Relaxed surfaces of Hf15N28Y12 (R-3m)

Miller indices refer to the conventional cell with roughly a = 3.3 Å, c = 222.5 Å. A slab's termination, or an adsorbate's site, needn't be the most stable one. Unless it was free, the lattice is the bulk crystal's, which may come from another functional.

A (01-15) slab (60 Hf, 112 N and 48 Y atoms), relaxed in r2SCAN with the first 122 atoms held:
220
Lattice="3.3088 0 0 1.6544 74.3144 0 0 0 30.1416" pbc="T T F"
Y 1.654 1.561 11.91
N 1.654 32.821 12.009
Hf 1.654 62.188 11.986
N 3.309 19.461 12.106
Y 3.309 48.506 12.062
N 1.654 5.512 12.165
N 3.309 52.459 12.317
N 1.654 66.408 12.258
Hf 1.654 9.732 12.436
Y 3.309 23.415 12.36
N 1.654 39.099 12.413
Y 1.654 70.359 12.512
N 3.309 27.362 12.615
Hf 3.309 56.679 12.588
N 1.654 13.951 12.708
Y 1.654 43.009 12.665
N 0 -0.002 12.767
Hf 3.309 31.609 12.888
N 1.654 46.948 12.919
N 3.309 60.9 12.86
Hf 3.309 4.22 13.039
Y 1.654 17.898 12.962
N 3.309 35.024 13.108
Y 3.309 64.852 13.115
N 1.654 21.854 13.217
Hf 1.654 51.165 13.19
N 3.309 8.443 13.311
Hf 3.309 37.355 13.258
N 3.309 68.803 13.369
Hf 1.654 26.082 13.489
N 3.309 41.418 13.52
N 1.654 55.387 13.462
Y 3.309 12.398 13.565
Hf 3.309 73.025 13.641
Y 1.654 59.338 13.717
N 3.309 16.349 13.82
N 1.654 30.319 13.762
Hf 3.309 45.655 13.793
N 1.654 2.933 13.913
Hf 1.654 34.381 14.024
N 1.654 63.293 13.971
Hf 3.309 20.571 14.092
N 3.309 49.883 14.065
Y 1.654 6.884 14.167
N 1.654 36.712 14.174
Hf 1.654 67.516 14.243
Y 3.309 53.838 14.32
N 1.654 10.836 14.422
N 3.309 24.788 14.363
Hf 1.654 40.127 14.394
N 1.654 71.738 14.515
Y 3.309 28.727 14.617
N 3.309 57.786 14.574
Hf 1.654 15.057 14.694
N 1.654 44.374 14.667
Y 3.309 1.377 14.77
Hf 3.309 62.004 14.846
N 3.309 32.637 14.869
Y 1.654 48.322 14.922
N 3.309 5.328 15.024
N 1.654 19.277 14.965
N 3.309 66.224 15.117
Y 1.654 23.231 15.22
N 1.654 52.275 15.176
Hf 3.309 9.548 15.296
N 3.309 38.915 15.273
Hf 1.654 56.495 15.448
Y 3.309 70.175 15.372
N 1.654 27.178 15.474
Y 3.309 42.825 15.525
N 3.309 13.767 15.568
N 3.309 74.128 15.626
Hf 1.654 31.425 15.748
N 1.654 60.716 15.72
Y 3.309 17.714 15.822
N 3.309 46.764 15.778
Hf 1.654 4.036 15.898
N 1.654 34.84 15.968
Hf 3.309 50.981 16.05
Y 1.654 64.668 15.974
N 3.309 21.67 16.077
Hf 1.654 37.171 16.118
N 1.654 8.259 16.17
N 1.654 68.619 16.229
Hf 3.309 25.898 16.349
N 3.309 55.203 16.322
Y 1.654 12.214 16.425
N 1.654 41.233 16.379
Hf 1.654 72.841 16.501
N 3.309 30.135 16.622
Y 3.309 59.154 16.576
N 1.654 16.165 16.679
Hf 1.654 45.47 16.652
N 3.309 2.749 16.772
N 3.309 63.109 16.831
Hf 3.309 34.197 16.883
N 1.654 49.698 16.925
Y 3.309 6.7 17.027
Hf 1.654 20.387 16.951
N 3.309 36.528 17.034
Hf 3.309 67.332 17.103
N 1.654 24.604 17.223
Y 1.654 53.654 17.179
N 3.309 10.652 17.281
Hf 3.309 39.943 17.253
N 1.654 57.601 17.433
N 3.309 71.554 17.375
Y 1.654 28.543 17.476
N 3.309 44.19 17.527
Y 1.654 1.193 17.629
Hf 3.309 14.873 17.553
N 1.654 32.453 17.728
Hf 1.654 61.82 17.705
N 3.309 19.093 17.825
Y 3.309 48.137 17.781
N 1.654 5.144 17.884
N 3.309 52.091 18.036
N 1.654 66.04 17.977
Y 3.309 23.046 18.08
N 1.654 38.731 18.133
Hf 1.654 9.364 18.156
Y 1.654 69.991 18.231
N 3.309 69.085 8.032
N 3.309 16.516 8.484
N 1.654 63.37 8.575
Hf 1.654 68.065 8.65
Y 3.309 28.944 8.942
Hf 1.654 15.512 9.127
Y 1.654 48.532 9.239
Hf 3.309 62.395 9.232
N 3.309 66.626 9.534
Y 3.309 70.664 9.528
N 3.309 32.844 9.562
N 1.654 52.455 9.764
Y 3.309 18.156 9.94
N 1.654 27.518 9.852
N 3.309 14.037 10.003
N 1.654 35.237 10.049
Y 1.654 65.066 10.003
Hf 1.654 31.827 10.072
Hf 1.654 37.157 10.064
N 3.309 47.099 10.144
N 1.654 60.954 10.155
N 1.654 0.069 10.273
Hf 3.309 51.395 10.303
N 1.654 69.025 10.545
Y 1.654 12.554 10.699
N 3.309 21.949 10.688
Hf 3.309 26.301 10.812
Hf 1.654 73.335 10.802
Y 3.309 59.487 10.857
N 1.654 16.535 10.991
N 3.309 30.324 10.98
Hf 3.309 34.431 10.959
N 1.654 41.519 11.046
N 3.309 37.251 11.122
Hf 1.654 45.882 11.11
N 3.309 63.468 11.093
Hf 1.654 20.894 11.214
Y 3.309 6.948 11.299
N 1.654 49.938 11.258
Y 1.654 53.987 11.298
Hf 3.309 67.676 11.423
N 3.309 11.036 11.637
N 1.654 25.047 11.586
Hf 3.309 40.391 11.577
Y 1.654 28.96 11.773
N 1.654 57.975 11.783
N 3.309 71.841 11.801
Hf 3.309 15.219 11.886
N 3.309 44.642 11.888
N 3.309 26.911 18.254
Hf 3.309 56.334 18.255
N 1.654 74.026 18.341
N 1.654 13.577 18.359
Y 1.654 42.592 18.368
N 3.309 60.516 18.504
Hf 3.309 31.161 18.564
N 1.654 46.505 18.556
Hf 3.309 3.877 18.719
Y 1.654 17.566 18.844
Y 3.309 64.604 18.842
N 1.654 21.614 18.883
Hf 1.654 50.658 18.928
N 3.309 8.084 19.049
Hf 1.654 25.67 19.031
N 3.309 34.302 19.02
N 1.654 30.033 19.095
Hf 3.309 37.121 19.183
N 3.309 41.228 19.162
N 1.654 55.018 19.151
Y 3.309 12.065 19.285
Hf 3.309 45.251 19.329
Hf 3.309 72.532 19.34
Y 1.654 58.999 19.443
N 3.309 49.603 19.454
N 1.654 2.527 19.597
Hf 3.309 20.157 19.839
N 1.654 71.483 19.869
N 1.654 10.598 19.986
N 3.309 24.453 19.997
Y 1.654 6.486 20.138
Hf 1.654 34.395 20.078
N 1.654 36.315 20.092
Hf 1.654 39.725 20.07
N 3.309 57.515 20.139
Y 3.309 53.396 20.202
N 1.654 44.034 20.29
N 1.654 19.097 20.378
Y 3.309 0.888 20.613
N 3.309 4.926 20.607
N 3.309 38.708 20.58
Hf 3.309 9.157 20.91
Y 1.654 23.02 20.902
Hf 1.654 56.04 21.014
Y 3.309 42.608 21.199
Hf 1.654 3.487 21.492
N 1.654 8.182 21.566
N 3.309 55.036 21.658
N 3.309 2.467 22.109
